Relaxed structures from a DFT study of an O vacancy holding one H in amorphous InGaZnO4

They can include metastable forms and reference structures, such as a clean host or a free molecule. Learned potentials proposed many of the starting structures, and made any amorphous part.

A periodic cell (Ga24HIn24O95Zn24, charge -1), relaxed in r2SCAN:
168
Lattice="12.9591 0 0 0 12.9591 0 0 0 12.9591" pbc="T T T"
O 7.514 0.485 0.118
Zn 1.184 10.129 0.25
O 10.35 0.62 0.26
O 3.351 5.757 0.271
In 5.378 6.168 0.379
Zn 11.292 9.806 0.492
In 10.186 2.64 0.672
Zn 8.757 8.304 0.787
In 12.019 6.886 0.944
O 0.38 1.022 1.102
Zn 11.804 12.762 1.137
O 7.637 6.812 1.193
O 9.535 4.49 1.321
O 12.636 10.985 1.28
O 2.655 9.66 1.364
O 6.69 2.616 1.534
O 10.479 8.333 1.52
O 3.479 0.005 1.629
In 2.528 4.344 1.602
In 4.249 11.018 1.585
O 8.845 11.356 1.615
O 5.962 9.566 1.673
Ga 7.061 0.859 1.884
O 4.057 3.008 2.016
Zn 1.616 12.818 2.054
O 0.816 6.931 2.18
O 0.593 4.022 2.312
O 5.603 5.46 2.314
Ga 7.24 10.795 2.262
O 6.125 12.302 2.396
O 10.921 2.563 2.69
Ga 5.673 3.634 2.696
Ga 3.697 1.417 2.813
In 2.146 8.272 2.905
O 11.445 6.01 2.954
Ga 7.556 6.322 2.995
O 8.442 0.915 3.102
In 12.902 2.158 3.061
O 11.534 12.541 3.115
Ga 12.526 10.987 3.208
Zn 9.685 12.335 3.21
Ga 0.335 5.565 3.317
O 4.048 7.743 3.319
In 10.108 4.371 3.371
O 1.966 1.463 3.485
O 1.253 11.636 3.474
O 2.823 5.228 3.588
Zn 10.597 7.851 3.579
O 8.046 4.638 3.665
O 4.231 10.811 3.799
O 11.891 9.405 3.881
O 7.381 10.009 3.877
Ga 4.549 6.029 3.959
In 5.468 9.076 3.995
O 5.071 1.375 4.072
O 8.799 7.319 4.1
O 6.305 7.037 4.21
H 1.972 9.548 4.173
Zn 5.171 12.409 4.383
O 5.364 4.152 4.496
Ga 2.456 10.957 4.817
O 0.336 4.945 5.042
In 8.041 1.034 5.07
O 12.889 1.689 5.121
O 1.402 7.561 5.053
O 9.329 11.98 5.178
Ga 1.731 1.2 5.42
Zn 7.179 4.474 5.355
O 3.057 12.674 5.391
O 10.65 4.06 5.492
In 2.335 4.79 5.644
O 11.282 7.148 5.583
Ga 7.55 7.672 5.564
Zn 7.928 10.62 5.582
In 12.843 8.851 5.666
O 6.692 12.441 5.72
O 4.04 6.227 5.84
In 4.841 2.565 5.935
O 2.733 2.725 5.938
Ga 11.789 5.404 6.003
O 0.696 10.788 6.001
O 7.061 2.616 6.051
O 6.217 9.014 6.062
Zn 11.429 2.328 6.191
O 8.776 8.895 6.49
O 3.349 10.057 6.452
O 9.562 1.422 6.551
O 7.13 6.037 6.579
In 2.819 7.995 6.572
Ga 9.911 12.522 6.841
Ga 10.298 7.925 6.949
O 1.353 0.339 7.251
O 11.547 9.222 7.312
O 4.722 0.997 7.437
Ga 5.356 5.969 7.369
Ga 0.139 11.836 7.357
In 3.325 12.108 7.417
Ga 6.263 12.8 7.483
O 4.854 4.144 7.564
O 11.535 12.756 7.589
Zn 8.135 2.381 7.712
O 2.019 5.055 7.753
O 12.291 5.575 7.772
O 4.4 7.477 8.031
In 5.368 9.408 8.006
O 8.753 11.672 8.01
O 12.45 2.515 8.091
O 5.247 11.447 8.095
O 9.667 6.781 8.204
Zn 8.6 9.735 8.343
Zn 8.111 5.668 8.419
In 0.942 6.952 8.414
O 7.138 0.94 8.641
Zn 1.373 1.732 8.619
Ga 3.334 4.199 8.666
O 8.444 3.822 8.854
Ga 12.377 4.153 8.903
O 0.055 11.065 9.102
Zn 11.636 1.028 9.181
O 6.303 6.045 9.152
O 7.049 9.103 9.232
Zn 11.834 9.545 9.214
O 2.972 2.511 9.289
O 2.658 12.254 9.367
In 4.888 1.567 9.534
Zn 8.552 12.949 9.594
O 9.89 1.421 9.794
O 12.304 7.697 9.835
O 9.926 9.274 9.833
O 4.089 9.438 9.8
O 10.892 4.471 10.072
Ga 9.476 3.186 10.227
O 3.904 5.153 10.198
In 10.376 6.934 10.179
In 4.006 7.398 10.158
Ga 1.068 12.036 10.286
O 0.336 0.824 10.41
O 0.526 4.225 10.372
Zn 5.931 4.632 10.415
O 1.98 6.986 10.412
Zn 7.042 7.59 10.399
O 5.971 2.767 10.749
O 4.994 12.912 10.738
O 8.496 6.443 10.844
In 3.82 11.196 10.811
O 8.166 11.821 11.139
Ga 9.02 10.131 11.181
Zn 0.513 7.631 11.436
In 2.211 5.053 11.541
Ga 12.044 4.746 11.671
O 1.818 11.233 11.739
O 5.448 7.6 11.761
Zn 6.331 12.44 11.933
O 8.835 3.247 11.95
In 0.631 2.029 12.206
O 10.773 6.13 12.245
O 7.929 9.097 12.235
O 6.571 4.837 12.326
O 10.291 10.907 12.277
O 11.833 3.091 12.421
Zn 6.852 2.81 12.471
O 0.372 5.847 12.485
O 5.076 10.958 12.526
O 2.143 3.284 12.667
In 8.633 5.385 12.664
Zn 6 9.265 12.651
O 12.81 8.678 12.829
Ga 9.089 12.303 12.894

A periodic cell (Ga24HIn24O95Zn24, charge -1), relaxed in HSE06:
168
Lattice="12.9591 0 0 0 12.9591 0 0 0 12.9591" pbc="T T T"
O 7.494 0.473 0.13
Zn 1.192 10.12 0.245
O 10.335 0.618 0.279
O 3.361 5.731 0.261
In 5.38 6.138 0.363
Zn 11.314 9.803 0.502
In 10.217 2.638 0.647
Zn 8.762 8.285 0.782
In 12.035 6.892 0.938
O 0.382 1.022 1.098
Zn 11.807 12.761 1.138
O 7.657 6.788 1.194
O 9.537 4.457 1.306
O 12.654 10.985 1.287
O 2.661 9.656 1.363
O 6.665 2.612 1.537
O 10.491 8.318 1.505
In 2.536 4.342 1.594
In 4.243 11.006 1.594
O 8.813 11.372 1.645
O 3.48 12.948 1.641
O 5.955 9.582 1.685
Ga 7.059 0.865 1.893
O 4.038 2.994 2.009
Zn 1.616 12.82 2.058
O 0.811 6.954 2.198
O 0.618 4.024 2.316
O 5.585 5.46 2.298
Ga 7.214 10.805 2.292
O 6.118 12.318 2.417
O 10.957 2.573 2.66
Ga 5.642 3.638 2.679
Ga 3.694 1.407 2.816
O 11.45 5.998 2.934
In 2.147 8.287 2.915
Ga 7.57 6.34 2.999
O 8.426 0.938 3.124
In 12.921 2.169 3.062
O 11.527 12.536 3.103
Ga 12.524 10.993 3.214
Zn 9.681 12.366 3.211
In 10.127 4.359 3.346
Ga 0.339 5.567 3.302
O 4.032 7.76 3.359
O 1.966 1.464 3.48
O 1.235 11.663 3.492
O 2.839 5.226 3.584
Zn 10.597 7.85 3.57
O 8.092 4.678 3.674
O 4.21 10.809 3.804
O 11.866 9.425 3.892
O 7.318 10.038 3.918
Ga 4.549 6.038 3.957
In 5.437 9.083 4.044
O 5.047 1.372 4.086
O 8.777 7.376 4.093
H 1.85 9.583 4.112
O 6.298 7.032 4.192
Zn 5.185 12.401 4.38
O 5.37 4.144 4.48
Ga 2.433 10.961 4.817
O 0.362 4.981 5.032
In 8.036 1.039 5.084
O 12.906 1.704 5.114
O 1.399 7.603 5.089
O 9.353 11.998 5.184
Zn 7.176 4.469 5.33
Ga 1.741 1.204 5.416
O 3.041 12.675 5.401
O 10.689 4.06 5.46
In 2.349 4.794 5.636
O 11.264 7.144 5.572
Ga 7.528 7.67 5.561
Zn 8.008 10.618 5.571
In 12.83 8.872 5.66
O 6.706 12.459 5.723
O 4.037 6.23 5.845
In 4.842 2.564 5.933
O 2.745 2.733 5.921
O 7.053 2.616 6.049
Ga 11.807 5.412 5.982
O 0.656 10.804 5.998
O 6.169 8.943 6.088
Zn 11.441 2.332 6.187
O 3.28 10.061 6.412
O 9.555 1.429 6.545
O 8.76 8.895 6.499
O 7.125 6.032 6.567
In 2.815 8.002 6.594
Ga 9.917 12.542 6.849
Ga 10.288 7.914 6.939
O 1.357 0.344 7.257
O 11.541 9.196 7.309
O 4.719 0.999 7.45
Ga 5.355 5.974 7.365
Ga 0.136 11.855 7.358
In 3.318 12.085 7.405
Ga 6.244 12.8 7.475
O 4.853 4.153 7.558
O 11.542 12.784 7.582
Zn 8.114 2.37 7.719
O 2.022 5.042 7.741
O 12.293 5.577 7.754
O 4.406 7.478 8.046
In 5.414 9.384 8.046
O 5.24 11.414 8.019
O 8.795 11.66 8.016
O 12.455 2.528 8.106
O 9.657 6.799 8.22
Zn 8.116 5.654 8.388
In 0.952 6.929 8.417
Zn 8.633 9.729 8.365
O 7.145 0.91 8.631
Zn 1.373 1.745 8.611
Ga 3.339 4.201 8.659
O 8.455 3.816 8.846
Ga 12.368 4.17 8.897
O 6.322 6.039 9.149
O 0.036 11.081 9.1
Zn 11.644 1.035 9.19
Zn 11.842 9.532 9.204
O 2.978 2.515 9.282
O 7.08 9.099 9.255
O 2.662 12.209 9.351
In 4.866 1.551 9.544
Zn 8.563 12.937 9.593
O 9.895 1.421 9.796
O 12.302 7.68 9.829
O 4.13 9.432 9.818
O 9.94 9.281 9.867
O 10.893 4.466 10.07
Ga 9.484 3.183 10.219
O 3.899 5.156 10.19
In 10.376 6.936 10.185
In 4.002 7.4 10.163
Ga 1.074 12.031 10.273
O 0.355 0.82 10.425
O 0.524 4.292 10.351
Zn 5.921 4.621 10.407
O 1.993 6.989 10.419
Zn 7.044 7.569 10.41
O 5.949 2.752 10.742
O 5 12.878 10.704
In 3.812 11.181 10.817
O 8.519 6.468 10.892
Ga 9.022 10.133 11.208
O 8.176 11.822 11.153
Zn 0.502 7.608 11.43
In 2.213 5.056 11.538
Ga 12.06 4.751 11.665
O 1.82 11.221 11.721
O 5.439 7.586 11.77
O 8.842 3.241 11.94
Zn 6.324 12.42 11.929
In 0.641 2.016 12.218
O 10.798 6.121 12.242
O 6.582 4.83 12.314
O 7.924 9.113 12.257
O 10.274 10.905 12.319
O 11.853 3.085 12.393
Zn 6.856 2.805 12.461
O 0.385 5.843 12.501
O 5.058 10.953 12.531
O 2.132 3.288 12.65
In 8.641 5.366 12.668
Zn 5.994 9.261 12.665
O 12.819 8.674 12.822
Ga 9.073 12.302 12.919

A periodic cell (Ga24HIn24O95Zn24, charge +1), relaxed in r2SCAN:
168
Lattice="12.9591 0 0 0 12.9591 0 0 0 12.9591" pbc="T T T"
O 7.644 0.397 0.116
Zn 1.373 10.008 0.114
O 3.35 5.742 0.194
In 5.368 6.114 0.305
In 10.256 2.652 0.455
Zn 11.532 9.876 0.645
O 10.282 0.507 0.656
In 12.059 6.922 0.879
Zn 8.821 8.601 0.882
Zn 11.937 12.578 1.019
O 0.378 0.988 1.126
O 9.617 4.453 1.228
O 7.746 6.921 1.154
O 0.073 11.077 1.177
O 8.689 10.776 1.274
O 6.572 2.577 1.418
In 2.506 4.38 1.534
O 10.607 8.377 1.545
O 2.679 9.618 1.466
In 4.285 10.97 1.529
O 3.274 12.767 1.644
Ga 7.056 0.875 1.791
O 5.92 9.479 1.777
O 3.841 2.87 2.031
Zn 1.411 12.347 2.077
O 5.563 5.31 2.203
O 0.845 6.997 2.16
Ga 7.236 10.755 2.31
O 6.179 12.298 2.271
O 0.618 3.997 2.374
O 10.939 2.493 2.591
Ga 5.494 3.456 2.629
Zn 10.163 0.683 2.763
Ga 3.54 1.23 2.798
O 11.42 6.012 2.889
Ga 7.491 6.363 2.905
In 0.013 2.09 3.027
O 8.361 1.016 3.101
In 1.655 8.709 3.085
O 11.687 12.623 3.148
Ga 0.309 5.611 3.224
In 10.121 4.366 3.264
O 1.83 1.111 3.509
O 2.878 5.287 3.516
Zn 10.457 7.806 3.549
O 8.107 4.753 3.625
O 1.54 11.058 3.682
O 4.485 10.967 3.78
O 5.054 1.376 3.91
Ga 4.608 5.806 3.96
O 6.056 7.035 3.966
In 5.444 9.078 3.978
O 7.295 10.244 4.04
O 8.552 7.487 4.065
O 3.435 8.404 4.193
O 10.765 9.677 4.256
Zn 5.616 12.474 4.269
O 5.383 4.057 4.425
H 0.822 11.207 4.358
Ga 11.352 11.409 4.462
Ga 2.999 11.069 4.832
O 0.461 5.359 5.022
Zn 8.945 10.112 4.952
In 8.208 1.133 5.103
O 12.889 1.783 5.142
O 10.761 4.002 5.323
Zn 7.205 4.47 5.274
O 9.761 12.004 5.308
O 3.134 12.81 5.444
Ga 1.702 1.177 5.453
O 11.161 7.102 5.467
In 12.83 8.775 5.524
In 2.361 4.728 5.598
Ga 7.41 7.642 5.599
O 12.803 11.199 5.636
O 6.859 12.688 5.718
O 2.766 2.693 5.826
O 4.065 6.076 5.795
In 4.88 2.447 5.894
Ga 11.784 5.409 5.889
O 7.1 2.674 6.009
O 5.911 8.696 6.055
Zn 11.44 2.337 6.25
In 3.183 8.073 6.253
O 7.071 6.004 6.513
O 8.699 8.838 6.487
O 3.039 10.242 6.466
O 9.6 1.473 6.651
O 1.246 7.809 6.902
Ga 10.268 7.888 6.89
Ga 9.838 12.584 7.062
O 1.295 0.299 7.234
O 11.518 9.184 7.201
Ga 0.006 11.898 7.327
Ga 5.327 5.916 7.359
O 4.822 0.961 7.45
O 4.89 4.066 7.547
In 3.407 12.197 7.45
Ga 6.462 12.7 7.505
Zn 7.969 2.456 7.743
O 2.08 4.987 7.7
O 12.231 5.438 7.659
O 5.326 11.355 7.898
O 11.41 12.649 7.939
O 4.318 7.452 7.96
In 5.511 9.326 8.059
O 8.542 11.751 8.059
O 12.429 2.406 8.156
O 9.689 6.736 8.156
Zn 8.657 9.8 8.302
Zn 8.08 5.754 8.508
In 0.914 6.573 8.519
Ga 3.375 4.114 8.639
O 7.135 0.976 8.702
Zn 1.369 1.648 8.666
Ga 12.239 4.071 8.847
O 8.328 3.866 8.893
O 0.285 10.938 8.924
O 6.228 6.103 9.129
Zn 11.975 9.468 9.053
O 7.186 9.022 9.195
O 2.972 2.45 9.278
Zn 11.625 1.003 9.393
O 2.795 12.379 9.399
In 4.926 1.504 9.529
Zn 8.505 0.047 9.724
O 12.374 7.631 9.744
O 10.055 9.287 9.761
O 4.239 9.398 9.78
O 9.869 1.432 9.927
O 10.847 4.427 10.051
O 0.492 4.58 10.149
In 10.406 6.972 10.115
In 4.107 7.346 10.102
Ga 9.407 3.208 10.206
O 3.904 5.117 10.153
Ga 1.183 11.939 10.192
Zn 5.964 4.623 10.339
O 2.047 7.038 10.325
O 0.384 0.706 10.454
Zn 7.157 7.668 10.54
O 8.534 6.349 10.714
O 5.21 12.796 10.651
O 5.9 2.78 10.757
In 3.958 11.153 10.767
Ga 9.223 10.085 11.184
O 8.303 11.736 11.17
Zn 0.566 7.637 11.368
In 2.221 5.067 11.47
Ga 12.086 4.78 11.587
O 1.964 11.064 11.586
O 5.489 7.605 11.771
O 8.812 3.24 11.943
Zn 6.451 12.355 11.951
O 8.044 8.963 12.077
O 11.925 3.048 12.248
O 6.644 4.889 12.249
O 10.815 6.155 12.174
In 0.717 1.905 12.257
O 10.49 10.896 12.309
Zn 6.828 2.889 12.427
O 0.412 5.836 12.468
O 5.183 10.891 12.535
O 2.108 3.309 12.59
In 8.679 5.482 12.649
Zn 6.143 9.217 12.708
O 12.886 8.676 12.771
Ga 9.128 12.127 12.952

A periodic cell (Ga24HIn24O95Zn24, charge +1), relaxed in HSE06:
168
Lattice="12.9591 0 0 0 12.9591 0 0 0 12.9591" pbc="T T T"
Ga 9.113 12.128 0.004
O 7.624 0.383 0.127
Zn 1.372 10.016 0.119
O 3.347 5.717 0.19
In 5.354 6.091 0.287
In 10.262 2.652 0.447
Zn 11.545 9.877 0.631
O 10.264 0.517 0.662
In 12.072 6.935 0.873
Zn 8.825 8.608 0.881
Zn 11.929 12.599 1.041
O 0.377 1.001 1.131
O 9.606 4.432 1.22
O 7.775 6.915 1.161
O 0.069 11.095 1.161
O 8.661 10.774 1.274
O 6.56 2.569 1.419
In 2.515 4.367 1.533
O 10.62 8.373 1.53
O 2.662 9.625 1.49
In 4.271 10.958 1.541
O 3.277 12.754 1.665
Ga 7.063 0.877 1.801
O 5.901 9.49 1.783
O 3.842 2.863 2.025
Zn 1.407 12.345 2.09
O 5.557 5.315 2.185
O 0.834 7.012 2.172
Ga 7.217 10.756 2.317
O 6.187 12.309 2.296
O 0.641 4.001 2.376
O 10.959 2.506 2.58
Ga 5.489 3.47 2.611
Zn 10.164 0.71 2.771
Ga 3.541 1.229 2.801
O 11.425 5.999 2.872
Ga 7.502 6.376 2.909
In 0.026 2.107 3.027
O 8.36 1.043 3.118
In 1.66 8.702 3.108
O 11.66 12.608 3.148
In 10.128 4.367 3.248
Ga 0.31 5.613 3.216
O 1.833 1.121 3.507
O 2.894 5.281 3.511
Zn 10.465 7.806 3.543
O 8.13 4.774 3.627
O 1.534 11.062 3.701
O 4.485 10.958 3.79
O 5.032 1.376 3.933
Ga 4.615 5.807 3.959
O 6.052 7.039 3.95
In 5.446 9.077 3.994
O 7.295 10.221 4.035
O 8.551 7.494 4.071
O 3.439 8.414 4.213
O 10.767 9.668 4.249
Zn 5.602 12.479 4.275
O 5.391 4.058 4.408
H 0.82 11.199 4.378
Ga 11.35 11.394 4.461
Ga 2.997 11.064 4.835
O 0.476 5.358 5.011
Zn 8.948 10.098 4.952
In 8.178 1.142 5.108
O 12.899 1.785 5.128
O 10.783 4.003 5.302
Zn 7.206 4.47 5.262
O 9.764 11.98 5.307
Ga 1.709 1.186 5.449
O 11.17 7.088 5.467
In 12.847 8.765 5.531
O 3.123 12.802 5.455
In 2.37 4.739 5.595
Ga 7.422 7.644 5.605
O 12.796 11.2 5.639
O 6.854 12.691 5.724
O 2.77 2.707 5.814
O 4.064 6.083 5.792
In 4.874 2.461 5.894
Ga 11.803 5.401 5.879
O 7.085 2.677 6.015
O 5.93 8.696 6.06
Zn 11.444 2.334 6.239
In 3.183 8.075 6.261
O 7.072 6.006 6.502
O 8.717 8.821 6.492
O 3.039 10.24 6.466
O 9.588 1.462 6.62
O 1.261 7.809 6.918
Ga 10.282 7.868 6.888
Ga 9.841 12.58 7.045
O 1.299 0.307 7.232
O 11.535 9.156 7.198
Ga 0.008 11.913 7.318
Ga 5.337 5.925 7.356
In 3.398 12.188 7.448
O 4.81 0.971 7.46
O 4.88 4.083 7.536
Ga 6.416 12.725 7.495
Zn 7.965 2.441 7.748
O 2.083 4.994 7.694
O 12.242 5.432 7.65
O 5.315 11.354 7.877
O 11.422 12.69 7.899
O 4.334 7.463 7.957
In 5.521 9.334 8.059
O 8.598 11.734 8.076
O 12.435 2.421 8.162
O 9.697 6.743 8.174
Zn 8.668 9.787 8.307
Zn 8.094 5.739 8.507
In 0.913 6.57 8.515
Ga 3.375 4.124 8.633
O 7.136 0.954 8.695
Zn 1.369 1.654 8.667
O 8.358 3.853 8.882
Ga 12.242 4.082 8.852
O 0.255 10.964 8.927
Zn 11.973 9.464 9.048
O 6.241 6.092 9.12
O 7.185 9.015 9.185
O 2.98 2.457 9.267
Zn 11.63 1.007 9.381
O 2.787 12.356 9.387
In 4.907 1.498 9.545
Zn 8.523 0.027 9.707
O 12.368 7.622 9.739
O 10.054 9.283 9.788
O 4.26 9.4 9.785
O 9.874 1.427 9.928
O 10.857 4.412 10.059
O 3.893 5.129 10.149
In 10.401 6.989 10.128
In 4.095 7.358 10.092
Ga 9.417 3.199 10.207
O 0.492 4.59 10.153
Ga 1.178 11.942 10.189
Zn 5.949 4.625 10.342
O 2.049 7.038 10.312
O 0.391 0.71 10.469
Zn 7.154 7.665 10.54
O 5.889 2.777 10.749
O 8.546 6.361 10.738
O 5.178 12.795 10.661
In 3.945 11.147 10.768
Ga 9.209 10.091 11.197
O 8.295 11.739 11.18
Zn 0.555 7.62 11.357
In 2.216 5.066 11.469
Ga 12.086 4.783 11.589
O 1.961 11.052 11.569
O 5.469 7.589 11.772
O 8.819 3.233 11.94
Zn 6.436 12.337 11.95
O 8.028 8.971 12.08
O 6.649 4.889 12.249
O 10.826 6.156 12.174
In 0.71 1.911 12.267
O 11.93 3.055 12.258
O 10.469 10.897 12.324
Zn 6.834 2.888 12.419
O 0.413 5.838 12.466
O 5.155 10.884 12.542
O 2.096 3.31 12.581
In 8.682 5.48 12.656
Zn 6.123 9.21 12.712
O 12.899 8.675 12.763

A periodic cell (Ga24HIn24O95Zn24, charge +1), relaxed in r2SCAN:
168
Lattice="12.9591 0 0 0 12.9591 0 0 0 12.9591" pbc="T T T"
O 7.625 0.436 0.11
O 10.451 0.609 0.307
O 3.312 5.761 0.257
In 5.344 6.122 0.322
In 10.255 2.646 0.6
Zn 11.491 9.903 0.732
Zn 8.85 8.271 0.836
In 12.004 6.91 0.977
O 0.428 1.019 1.125
O 2.83 9.706 1.058
Zn 11.89 12.702 1.131
O 7.675 6.784 1.183
O 0.035 11.142 1.173
O 9.664 4.52 1.26
O 6.599 2.548 1.463
In 4.395 11.047 1.478
In 2.493 4.33 1.56
O 10.546 8.398 1.612
O 6.055 9.546 1.71
O 8.957 11.388 1.712
O 3.339 12.802 1.655
Ga 7.135 0.847 1.839
Zn 1.479 12.397 1.933
O 3.861 2.852 2.038
O 5.485 5.3 2.209
O 0.798 7.081 2.253
Ga 7.354 10.785 2.306
O 6.188 12.281 2.334
O 0.608 4.021 2.432
O 10.928 2.496 2.64
Ga 5.51 3.461 2.626
In 1.874 8.762 2.595
Ga 3.522 1.248 2.841
In 12.9 2.082 3.036
O 11.467 6.025 2.983
Ga 7.638 6.318 2.973
O 8.497 0.938 3.077
Zn 9.856 12.458 3.202
O 11.762 12.492 3.189
In 10.179 4.335 3.311
Ga 0.377 5.632 3.304
O 3.767 7.858 3.286
O 1.472 10.811 3.437
O 1.789 1.103 3.492
O 2.834 5.222 3.551
O 8.135 4.668 3.653
Zn 10.608 7.844 3.653
O 4.338 10.813 3.772
Ga 4.611 5.836 3.873
In 5.503 9.039 3.901
Ga 12.582 11.044 3.929
O 5.01 1.335 3.99
O 6.212 6.995 4.01
O 12.009 9.29 3.98
O 7.343 10.097 3.977
O 8.726 7.41 4.107
H 3.291 7.71 4.133
Zn 5.425 12.405 4.28
O 5.379 4.067 4.424
Ga 2.743 11.023 4.777
In 8.143 1.127 5.047
O 0.485 5.52 5.125
O 12.874 1.808 5.153
O 9.54 12.057 5.173
Zn 7.19 4.459 5.293
Ga 1.672 1.204 5.438
O 10.781 4.087 5.393
O 3.037 12.748 5.36
Ga 7.44 7.661 5.542
Zn 8.193 10.694 5.546
In 2.379 4.764 5.623
O 11.185 7.225 5.643
O 4.07 6.185 5.723
O 6.84 12.511 5.665
O 2.734 2.712 5.841
O 0.134 11.043 5.768
In 4.849 2.506 5.889
In 12.741 8.869 5.926
O 7.066 2.635 6.019
Ga 11.787 5.492 5.961
O 5.924 8.74 6.005
Zn 11.419 2.382 6.234
In 2.973 8.092 6.378
O 3.021 10.242 6.429
O 7.088 6.022 6.516
O 8.589 8.944 6.5
O 9.584 1.499 6.581
Ga 9.913 12.603 6.899
Ga 10.128 7.985 6.965
O 1.315 0.362 7.236
Ga 5.317 5.979 7.316
O 1.09 7.995 7.253
Ga 0.047 11.941 7.339
O 4.781 0.972 7.397
O 11.268 9.37 7.366
In 3.367 12.188 7.389
Ga 6.362 12.755 7.447
O 4.838 4.144 7.504
Zn 8.064 2.42 7.719
O 2.089 5.119 7.717
O 12.155 5.489 7.745
O 11.45 12.756 7.809
O 5.296 11.363 7.858
O 8.65 11.717 7.936
O 4.283 7.471 7.969
In 5.479 9.335 8.021
O 12.409 2.479 8.155
O 9.59 6.823 8.233
Zn 8.059 5.696 8.439
Zn 8.659 9.824 8.43
O 7.145 0.947 8.625
Zn 1.341 1.758 8.62
Ga 3.363 4.203 8.652
In 0.817 6.537 8.697
O 8.329 3.844 8.892
Ga 12.139 4.1 8.906
O 0.227 11.026 8.982
O 6.227 6.097 9.114
O 2.959 2.523 9.246
O 7.119 9.08 9.248
Zn 11.93 9.538 9.18
Zn 11.601 1.04 9.344
O 2.816 12.444 9.352
In 4.867 1.524 9.502
Zn 8.526 0.002 9.612
O 4.174 9.441 9.742
O 9.833 1.441 9.848
O 12.302 7.702 9.865
O 9.995 9.301 9.889
O 10.776 4.447 10.124
In 4.032 7.406 10.123
O 0.426 4.692 10.168
O 3.874 5.175 10.185
In 10.325 7.035 10.195
Ga 1.19 12.08 10.152
Ga 9.363 3.186 10.254
O 0.364 0.818 10.403
Zn 5.921 4.631 10.356
O 1.999 7.08 10.444
Zn 7.05 7.588 10.431
O 5.238 12.816 10.582
O 5.892 2.77 10.725
In 3.956 11.205 10.738
O 8.471 6.397 10.819
O 8.334 11.791 11.152
Ga 9.171 10.112 11.298
In 2.191 5.11 11.533
Zn 0.498 7.663 11.483
O 1.968 11.268 11.57
Ga 12.022 4.836 11.654
O 5.46 7.604 11.759
Zn 6.491 12.398 11.881
O 8.784 3.218 11.996
O 10.77 6.224 12.229
In 0.641 1.954 12.254
O 11.888 3.121 12.308
O 6.566 4.838 12.268
O 8.027 9.07 12.286
Zn 6.789 2.822 12.433
O 10.41 10.874 12.433
O 5.23 10.946 12.47
O 2.079 3.325 12.592
O 0.366 5.866 12.551
In 8.624 5.373 12.655
Zn 6.096 9.229 12.657
O 12.894 8.712 12.917
Zn 1.282 10.169 12.931
Ga 9.197 12.29 12.941
